Relaxed structures: I4/mmm HfH2(101) on Im-3m W(110)

9 cells of HfH2(101) on 12 of W(110), with [10-1] along [1-1-1]; the film is strained by −0.3% and −0.9% in the plane and +0.9% along its normal. The learned potential PET-MAD placed the film on the substrate, for up to three pairs of terminations. DFT then relaxed up to 6 Å on each side of the interface, with the rest of the substrate held and the rest of the film rigid, and the same atoms of each slab alone.

The interface (72 H, 36 Hf and 72 W atoms), relaxed in r2SCAN+rVV10:
180
Lattice="-5.4713 0 0 2.7356 -15.4751 0 0 0 35.84" pbc="T T F"
W -1.823 -14.183 6.541
W 0.913 -14.183 6.541
W -2.735 -11.604 6.541
W 0.001 -11.604 6.541
W -3.647 -9.025 6.541
W -0.911 -9.025 6.541
W -1.823 -6.445 6.541
W 0.913 -6.445 6.541
W -2.735 -3.866 6.541
W 0.001 -3.866 6.541
W -3.647 -1.287 6.541
W -0.911 -1.287 6.541
W -0.911 -12.895 8.692
W 1.825 -12.895 8.692
W -1.823 -10.315 8.692
W 0.913 -10.315 8.692
W -2.734 -7.736 8.692
W 0.001 -7.736 8.692
W -3.646 -5.157 8.692
W -0.911 -5.157 8.692
W -4.558 -2.578 8.692
W -1.822 -2.578 8.692
W -5.47 0.001 8.692
W -2.734 0.001 8.692
W -1.824 -14.185 10.92
W 0.912 -14.185 10.92
W -2.736 -11.606 10.92
W 0 -11.606 10.92
W -3.647 -9.027 10.92
W -0.912 -9.027 10.92
W -1.824 -6.448 10.92
W 0.912 -6.448 10.92
W -2.736 -3.869 10.92
W 0 -3.869 10.92
W -3.647 -1.29 10.92
W -0.912 -1.29 10.92
W -2.739 -7.74 13.146
W -0.006 -7.747 13.148
W -3.655 -5.157 13.144
W -0.918 -5.156 13.147
W 0.003 -15.473 13.159
W -0.904 -12.897 13.16
W 1.828 -12.9 13.16
W -1.826 -10.319 13.163
W 0.913 -10.318 13.159
W -4.561 -2.574 13.152
W -1.827 -2.566 13.151
W -5.467 0.001 13.169
W -1.796 -14.193 15.402
W 0.926 -14.192 15.41
W -2.725 -11.609 15.391
W 0.009 -11.608 15.399
W -3.665 -9.023 15.393
W -0.928 -9.014 15.391
W -1.815 -6.458 15.372
W 0.895 -6.465 15.35
W -0.039 -3.859 15.376
W -2.743 -3.849 15.353
W -3.646 -1.291 15.403
W -0.914 -1.298 15.4
W -3.665 -5.147 17.37
W 1.896 -12.959 17.607
W -0.808 -12.787 17.643
W -1.926 -10.301 17.602
W 0.876 -10.298 17.601
W -2.706 -7.665 17.64
W -4.636 -2.638 17.643
W -5.399 -0.013 17.622
W -2.705 -0.004 17.628
W -0.005 -7.751 17.656
W -0.917 -5.158 17.681
W -1.928 -2.647 17.675
H -0.001 -1.59 19.168
H 2.364 -13.598 19.401
H -2.711 -10.293 19.429
H -0.194 -15.316 19.511
H -0.289 -12.142 19.474
H -0.071 -8.359 19.503
H -2.815 -6.931 19.465
H -0.114 -5.124 19.491
H -2.591 -3.18 19.459
Hf -3.68 -8.598 20.143
Hf -3.579 -5.029 20.058
Hf -3.658 -1.594 20.149
Hf 1.642 -15.366 20.203
Hf -1.238 -13.735 20.215
Hf 1.65 -11.9 20.169
Hf -0.863 -10.246 20.153
Hf -0.768 -3.352 20.213
Hf -0.99 -6.766 20.256
H 0.757 -13.656 20.909
H -1.886 -11.914 20.928
H -1.779 -8.547 20.923
H 0.98 -6.771 20.877
H -1.752 -5.009 20.943
H -4.372 -3.352 20.929
H -1.752 -1.665 20.94
H -4.653 -0.004 20.941
H 0.96 -10.211 20.976
H -3.549 -8.512 22.242
H -3.524 -5.062 22.237
H -3.561 -1.629 22.241
H 1.873 -15.388 22.273
H -0.879 -13.65 22.27
H 1.867 -11.939 22.263
H -0.856 -10.226 22.253
H -0.784 -6.778 22.287
H -0.802 -3.332 22.268
Hf -1.699 -15.387 22.948
Hf 1.021 -13.658 22.943
Hf 1.115 -6.776 22.924
Hf -4.387 -3.353 22.945
Hf -1.72 -11.935 22.962
Hf 1.033 -10.213 22.953
Hf -1.668 -8.502 22.951
Hf -1.659 -5.06 22.954
Hf -1.684 -1.626 22.965
H -2.514 -10.207 23.649
H 0.251 -8.48 23.65
H 0.22 -15.385 23.653
H -2.525 -13.669 23.66
H 0.211 -11.938 23.652
H -2.466 -6.777 23.659
H 0.264 -5.071 23.65
H -2.484 -3.352 23.651
H 0.239 -1.641 23.65
H -1.443 -15.375 24.994
H 1.293 -13.656 24.994
H -1.443 -11.937 24.994
H 1.293 -10.217 24.994
H -1.443 -8.498 24.994
H -4.178 -6.778 24.994
H -1.443 -5.059 24.994
H -4.178 -3.339 24.994
H -1.443 -1.62 24.994
Hf 0.459 -15.377 25.678
Hf -2.276 -13.657 25.678
Hf 0.459 -11.938 25.678
Hf -2.276 -10.218 25.678
Hf 0.459 -8.499 25.678
Hf -2.276 -6.779 25.678
Hf 0.459 -5.06 25.678
Hf -2.276 -3.34 25.678
Hf -5.012 -1.621 25.678
H 2.368 -15.377 26.425
H -0.368 -13.657 26.425
H -3.104 -11.938 26.425
H -0.368 -10.219 26.425
H -3.104 -8.499 26.425
H -0.368 -6.779 26.425
H -3.104 -5.06 26.425
H -0.368 -3.341 26.425
H -3.104 -1.621 26.425
H 0.701 -15.38 27.747
H -2.035 -13.66 27.747
H 0.701 -11.941 27.747
H -2.035 -10.221 27.747
H 0.701 -8.502 27.747
H -2.035 -6.782 27.747
H 0.701 -5.063 27.747
H -2.035 -3.343 27.747
H -4.77 -1.624 27.747
Hf 2.627 -15.379 28.45
Hf -0.109 -13.66 28.45
Hf -2.844 -11.94 28.45
Hf -0.109 -10.221 28.45
Hf -2.844 -8.502 28.45
Hf -0.109 -6.782 28.45
Hf -2.844 -5.063 28.45
Hf -0.109 -3.343 28.45
Hf -2.844 -1.624 28.45
H -0.971 -15.376 29.27
H 1.764 -13.657 29.27
H -0.971 -11.937 29.27
H 1.764 -10.218 29.27
H -0.971 -8.498 29.27
H -3.707 -6.779 29.27
H -0.971 -5.06 29.27
H -3.707 -3.34 29.27
H -0.971 -1.621 29.27

The strained slab of I4/mmm HfH2(101) alone (72 H and 36 Hf atoms), relaxed in r2SCAN+rVV10:
108
Lattice="-5.4713 0 0 2.7356 -15.4751 0 0 0 23.04" pbc="T T F"
H -0.012 -15.335 6.582
H -2.748 -13.616 6.583
H -0.013 -11.896 6.583
H -2.748 -10.177 6.583
H -0.013 -8.457 6.583
H -2.749 -6.738 6.583
H -0.013 -5.018 6.583
H -2.748 -3.299 6.583
H -0.012 -1.579 6.582
Hf 1.842 -15.335 7.451
Hf -0.893 -13.616 7.451
Hf 1.842 -11.896 7.451
Hf -0.894 -10.177 7.451
Hf -3.63 -8.457 7.451
Hf -0.894 -6.738 7.451
Hf -3.629 -5.018 7.451
Hf -0.894 -3.299 7.451
Hf -3.629 -1.579 7.451
H -1.703 -15.336 8.089
H 1.032 -13.617 8.089
H -1.703 -11.897 8.089
H 1.032 -10.178 8.089
H -1.704 -8.458 8.089
H 1.032 -6.739 8.089
H -1.703 -5.019 8.089
H -4.439 -3.3 8.089
H -1.703 -1.58 8.089
H 2.109 -15.339 9.424
H -0.626 -13.62 9.424
H -3.362 -11.9 9.424
H -0.626 -10.181 9.424
H -3.362 -8.461 9.424
H -0.626 -6.742 9.424
H -3.362 -5.022 9.424
H -0.626 -3.303 9.424
H -3.362 -1.583 9.424
Hf -1.431 -15.34 10.163
Hf 1.305 -13.621 10.163
Hf -1.431 -11.901 10.163
Hf 1.305 -10.182 10.163
Hf -1.431 -8.463 10.163
Hf -4.166 -6.743 10.163
Hf -1.431 -5.024 10.163
Hf -4.167 -3.304 10.163
Hf -1.431 -1.585 10.163
H 0.485 -15.341 10.849
H -2.251 -13.622 10.849
H 0.485 -11.902 10.849
H -2.251 -10.183 10.849
H 0.485 -8.463 10.849
H -2.251 -6.744 10.849
H 0.485 -5.024 10.849
H -2.251 -3.305 10.849
H -4.987 -1.585 10.849
H -1.143 -15.345 12.188
H 1.592 -13.626 12.188
H -1.143 -11.906 12.188
H 1.592 -10.187 12.188
H -1.143 -8.467 12.188
H -3.879 -6.748 12.188
H -1.143 -5.029 12.188
H -3.879 -3.309 12.188
H -1.143 -1.59 12.188
Hf 0.759 -15.346 12.872
Hf -1.977 -13.627 12.872
Hf 0.759 -11.907 12.872
Hf -1.977 -10.188 12.872
Hf 0.759 -8.469 12.872
Hf -1.977 -6.749 12.872
Hf 0.759 -5.03 12.872
Hf -1.977 -3.31 12.872
Hf -4.712 -1.591 12.872
H 2.667 -15.347 13.619
H -0.068 -13.627 13.619
H -2.804 -11.908 13.619
H -0.068 -10.188 13.619
H -2.804 -8.469 13.619
H -0.068 -6.749 13.619
H -2.804 -5.03 13.619
H -0.068 -3.31 13.619
H -2.804 -1.591 13.619
H 1 -15.349 14.942
H -1.735 -13.63 14.942
H 1 -11.91 14.942
H -1.735 -10.191 14.942
H 1 -8.472 14.942
H -1.735 -6.752 14.942
H -4.471 -5.032 14.942
H -1.735 -3.313 14.942
H -4.471 -1.594 14.942
Hf -2.545 -15.349 15.644
Hf 0.191 -13.63 15.644
Hf -2.545 -11.91 15.644
Hf 0.191 -10.191 15.644
Hf -2.545 -8.471 15.644
Hf 0.191 -6.752 15.644
Hf -2.545 -5.032 15.644
Hf 0.191 -3.313 15.644
Hf -2.545 -1.594 15.644
H -0.672 -15.346 16.464
H 2.064 -13.627 16.464
H -0.672 -11.907 16.464
H -3.408 -10.188 16.464
H -0.672 -8.468 16.464
H -3.408 -6.749 16.464
H -0.672 -5.029 16.464
H -3.408 -3.31 16.464
H -0.672 -1.59 16.464
